Crystal record: Tl4S5Te (I4/m)

This crystal was modelled from Tl4O5Te (I4; itself a constructed crystal) by replacing O by S.

How was it computed?
Structure relaxed by r2SCAN in the program VASP. Relaxed separately: PBEsol (VASP) and the machine-learned potential SevenNet-l3i5.

Computing times, on virtual CPUs of a shared AMD EPYC server
Method | k-points | One run
r2SCAN (VASP) | 7×7×7 | 3.7 min on 8 CPUs
PBEsol (VASP) | 7×7×7 | 2.2 min on 6 CPUs
MS1 (VASP) | 7×7×7 | 4.6 min on 6 CPUs
HSE06 (VASP) | 4×4×4 | 37 min on 16 CPUs
SevenNet-l3i5 | n/a | under 1 s on 1 CPU
One run is the wall time to compute the 10-atom cell from scratch, at fixed geometry with those k-points, plus any analysis of its bands, orbitals and charges, which differs between methods.

An atom moved by 1.3 Å as the cell relaxed, so its bonds may not be those that it was built with. The cell's proportions changed by 48% as it relaxed. A machine-learned potential finds that this structure, once disturbed, distorts and gains at least 62 meV per atom. The formation energy's elemental references include the S8 molecule. The density of states is a broadened average over interpolated bands, and can be 20% or more from the value at the Fermi level itself.

Where are the atoms?
The crystal is tetragonal (I4/m). Its primitive cell in POSCAR format:
Tl4S5Te
1.0
-4.7408 4.7408 2.84
4.7408 -4.7408 2.84
4.7408 4.7408 -2.84
S Te Tl
5 1 4
Direct
0.0262 0.0262 0
0.6175 0.796 0.3611
0.2564 0.6175 0.8215
0.4349 0.2564 0.6389
0.796 0.4349 0.1785
0.5262 0.5262 0
0.1214 0.3244 0.3933
0.728 0.1214 0.7969
0.9311 0.728 0.6067
0.3244 0.9311 0.2031

What does the calculation predict?
Method | Formation energy (eV/atom) | Volume per atom (Å³) | Bulk modulus (GPa) | Density of states at E_F (states/eV per atom)
r2SCAN | −0.211 | 25.53 | n/a | 0.44
PBEsol | −0.180 | 24.07 | n/a | 0.52
SevenNet-l3i5 | −0.164 | 26.40 | 34 | n/a

It has no band gap in r2SCAN, and the states at the Fermi level are mainly S p and Tl s.

What is known of its stability?
At 0 K, SevenNet-l3i5 finds it unstable, with imaginary vibration at the zone centre (down to 153i cm⁻¹).